Relaxed point defects in SnP2Se6 (R3)

Each is one defect in a periodic cell, named by the atoms that it adds and removes. Nearby atoms may have rearranged, and its site needn't be the most stable one. Unless it was free, the lattice is the bulk crystal's, which may come from another functional.

One Se vacancy (P12Se35Sn6, charge +2), loosely relaxed in r2SCAN+rVV10:
53
Lattice="3.1793 9.1778 -6.694 -6.3586 7.3422 6.694 6.3586 7.3422 6.694" pbc="T T T"
Se 2.159 7.331 -1.72
Se 2.086 10.981 -1.746
Se 5.278 12.812 -1.743
Se -1.105 12.876 -1.678
P 6.295 14.649 -1.178
P 3.175 9.186 -1.142
P -0.023 14.689 -1.118
P 0.055 3.722 -0.996
Sn -0.019 11.021 0.009
Sn 3.186 16.489 0.026
P 3.221 9.179 1.103
P 6.375 14.65 1.069
P -0.006 14.739 1.118
P -0.024 3.925 1.229
Se 7.419 16.487 1.649
Se -2.188 7.298 1.741
Se 4.32 7.394 1.714
Se 1.117 9.173 1.745
Se 4.249 10.991 1.733
Se 1.013 12.906 1.748
Se 7.453 12.855 1.672
Se 4.284 14.643 1.715
Se 1.053 16.542 1.731
Se 4.252 18.349 1.734
Se 1.086 5.703 1.776
Se -2.104 10.944 1.762
Se -2.116 14.882 1.776
Se 2.093 7.304 4.937
Se 5.296 12.775 4.915
Se 2.121 14.712 4.922
Se -1.087 16.581 4.917
Se 2.13 18.318 4.946
Se -1.096 5.533 4.977
Se -4.276 7.332 4.967
Se -1.039 9.153 4.976
Se 2.113 10.982 4.965
Se -1.02 12.811 4.956
Se 5.313 16.529 4.986
Se -4.212 11.027 5.085
Se 5.304 9.236 5.197
P -0.004 10.977 5.566
P 3.194 16.517 5.555
Sn 3.086 23.588 6.51
Sn 3.136 12.871 6.583
Sn -3.077 12.897 6.697
Sn 0.021 18.323 6.689
P 0.01 10.968 7.807
P 3.178 16.504 7.792
Se -2.101 11.006 8.427
Se 1.081 16.491 8.426
Se 4.273 11.1 8.516
Se 1.127 12.75 8.459
Se -1.143 12.759 11.505

One Se vacancy (P12Se35Sn6), relaxed in r2SCAN+rVV10:
53
Lattice="3.1793 9.1778 -6.694 -6.3586 7.3422 6.694 6.3586 7.3422 6.694" pbc="T T T"
Se 2.119 7.369 -1.699
Se 2.112 11.008 -1.738
Se 5.253 12.794 -1.724
Se -1.071 12.915 -1.691
P 6.282 14.634 -1.181
P 3.171 9.191 -1.123
P -0.004 14.733 -1.125
Sn -0.006 11.029 0.009
Sn 3.129 5.487 0.064
P 3.187 9.199 1.113
P 6.359 14.674 1.061
P -0.01 14.781 1.113
P 0.122 3.414 1.192
Se 7.397 16.53 1.59
Se 1.041 5.395 1.723
Se -2.065 7.396 1.737
Se 4.231 7.389 1.722
Se 1.084 9.212 1.732
Se -2.12 11.021 1.731
Se 7.428 12.889 1.697
Se 4.271 14.686 1.717
Se -2.125 14.953 1.746
Se 1.061 16.57 1.747
Se 4.248 10.995 1.754
Se 0.968 12.935 1.758
Se 2.074 7.273 4.899
Se -1.078 5.566 4.983
Se -4.245 7.372 4.953
Se -1.026 9.216 5
Se 5.319 9.176 4.967
Se -4.235 11.015 4.994
Se 2.098 11.079 4.956
Se 5.312 12.735 4.983
Se -1.115 12.843 5.002
Se 2.202 14.645 5.013
Se -1.082 16.558 4.953
Se 5.302 16.568 4.957
Se 2.094 18.288 4.954
P 0.003 11.059 5.581
P 3.196 16.505 5.577
P 6.394 10.97 5.686
Sn 0.008 7.381 6.73
Sn 0.001 18.322 6.718
Sn 3.262 12.802 6.767
P 0.021 11.043 7.819
P 3.208 16.532 7.814
Se 1.103 9.233 8.404
Se 4.339 10.963 8.432
Se 1.091 12.846 8.439
Se 1.104 16.514 8.434
Se -2.07 11.028 8.466
Se -1.14 12.711 11.54
Sn -0.109 14.486 13.141

One Se vacancy (P12Se35Sn6, charge -2), loosely relaxed in r2SCAN+rVV10:
53
Lattice="3.1793 9.1778 -6.694 -6.3586 7.3422 6.694 6.3586 7.3422 6.694" pbc="T T T"
Se 2.158 7.354 -1.753
Se 2.131 10.976 -1.801
Se -0.999 12.842 -1.748
Se 5.389 12.884 -1.7
P 3.199 9.181 -1.174
P 0.021 14.702 -1.158
P 6.414 14.715 -1.032
Sn 3.114 5.47 0.01
Sn 0.012 11.039 -0.006
Sn 6.364 11.035 0.036
Sn 3.153 16.47 0.046
Sn 0.05 0.234 0.145
P 0.075 3.473 1.1
P 3.178 9.181 1.062
P -0.027 14.643 1.092
P 6.308 14.7 1.206
Se 1.052 5.416 1.7
Se -2.081 7.389 1.7
Se 4.223 7.384 1.702
Se 1.068 9.135 1.653
Se -2.136 11.023 1.709
Se 4.165 11.036 1.655
Se 1.151 12.866 1.656
Se 4.176 14.555 1.712
Se 0.978 16.503 1.691
Se 4.262 18.377 1.711
Se 7.387 12.877 1.784
Se -2.047 14.533 1.797
Se 7.232 16.494 1.911
Se -4.186 7.266 4.835
Se 5.231 9.333 4.8
Se 2.099 11.001 4.943
Se -1.047 16.577 4.933
Se 5.262 16.571 4.937
Se -1.026 5.49 4.978
Se 2.109 7.305 5.028
Se -1.071 9.18 5.013
Se -4.275 11.002 4.98
Se -1.091 12.795 4.958
Se 5.328 12.906 4.994
Se 2.113 14.699 5.009
Se 2.09 18.325 4.959
P -0.004 11.008 5.57
P 6.303 11.03 5.583
P 3.169 16.528 5.577
Sn 3.229 12.817 6.683
P 0.012 11.007 7.803
P 3.199 16.53 7.811
Se 4.305 11.028 8.375
Se 1.092 12.812 8.409
Se 1.092 16.513 8.435
Se -2.072 11.074 8.476
Se -1.021 12.973 11.817

One Se vacancy (P12Se35Sn6, charge -1, atomic moments summing to 0.7 μB), relaxed in r2SCAN+rVV10:
53
Lattice="3.1793 9.1778 -6.694 -6.3586 7.3422 6.694 6.3586 7.3422 6.694" pbc="T T T"
Se 2.14 10.993 -1.761
Se 2.126 7.361 -1.716
Se 5.344 12.842 -1.709
Se -1.031 12.881 -1.721
P 3.188 9.178 -1.139
P 0.006 14.724 -1.137
P 6.359 14.684 -1.093
Sn 3.123 5.468 0.024
Sn 0.011 11.042 -0.003
Sn 3.163 16.518 0.04
P 0.083 3.386 1.083
P 3.18 9.175 1.097
P -0.025 14.724 1.107
P 6.313 14.686 1.148
Se 1.051 5.321 1.703
Se -2.067 7.392 1.721
Se 4.209 7.361 1.723
Se 1.071 9.174 1.694
Se -2.116 11.024 1.721
Se 4.218 10.996 1.71
Se 1.059 12.907 1.706
Se 4.193 14.608 1.704
Se 1.009 16.552 1.718
Se 7.394 12.885 1.757
Se -2.085 14.725 1.787
Se 7.274 16.514 1.786
Se 5.267 9.261 4.819
Se -4.214 7.327 4.905
Se 2.101 11.05 4.949
Se 5.29 16.57 4.948
Se -1.054 5.528 4.982
Se 2.087 7.288 4.965
Se -1.05 9.207 5.005
Se -4.26 11.015 4.955
Se -1.099 12.824 4.981
Se 5.325 12.851 4.983
Se 2.157 14.685 5.019
Se -1.06 16.559 4.957
Se 2.103 18.318 4.962
P 0.004 11.037 5.578
P 6.335 11.002 5.578
P 3.191 16.527 5.578
Sn 6.304 7.424 6.676
Sn 3.25 12.814 6.726
Sn 0.011 18.353 6.726
P 0.027 11.022 7.814
P 3.211 16.535 7.814
Se 1.109 9.215 8.397
Se 4.321 10.963 8.377
Se 1.105 12.825 8.43
Se 1.106 16.516 8.434
Se -2.063 11.054 8.469
Se -1.065 12.87 11.72

One Se vacancy (P12Se35Sn6, charge +1, atomic moments summing to 0.6 μB), loosely relaxed in r2SCAN+rVV10:
53
Lattice="3.1793 9.1778 -6.694 -6.3586 7.3422 6.694 6.3586 7.3422 6.694" pbc="T T T"
Se 2.105 11.001 -1.76
Se 5.238 12.803 -1.752
Se 2.132 7.36 -1.717
Se -1.105 12.901 -1.683
P 6.277 14.632 -1.194
P 3.176 9.196 -1.147
P -0.016 14.712 -1.13
P 0.055 3.679 -0.964
Sn -0.009 11.018 -0.008
Sn 3.188 16.53 0.02
P 3.205 9.207 1.095
P 6.36 14.653 1.051
P -0.011 14.762 1.109
P 0.074 3.659 1.256
Se 7.406 16.497 1.598
Se 1.036 5.618 1.696
Se 4.295 7.424 1.709
Se 1.111 9.23 1.749
Se 4.266 11.006 1.721
Se 0.973 12.914 1.745
Se 7.445 12.868 1.668
Se 4.271 14.666 1.704
Se 1.072 16.543 1.743
Se 4.261 18.376 1.729
Se -2.152 7.335 1.777
Se -2.099 10.978 1.754
Se -2.123 14.937 1.753
Se 2.083 7.284 4.9
Se -1.082 16.558 4.913
Se -1.086 5.541 4.979
Se -4.255 7.356 4.954
Se -1.041 9.197 4.991
Se 2.113 11.013 4.977
Se 5.31 12.746 4.966
Se -1.044 12.838 4.99
Se 2.155 14.667 4.998
Se 5.32 16.498 4.997
Se 2.137 18.291 4.955
Se 5.306 9.218 5.103
Se -4.217 11.024 5.06
P 0.007 11.02 5.584
P 3.202 16.49 5.585
Sn 3.21 12.814 6.7
Sn -3.141 12.882 6.731
Sn 0.011 18.323 6.68
P 0.005 11.002 7.824
P 3.196 16.517 7.821
Se -2.101 10.997 8.448
Se 1.086 16.507 8.426
Se 4.301 11.054 8.484
Se 1.087 12.797 8.455
Se -1.153 12.714 11.506
Sn -0.105 14.433 13.147
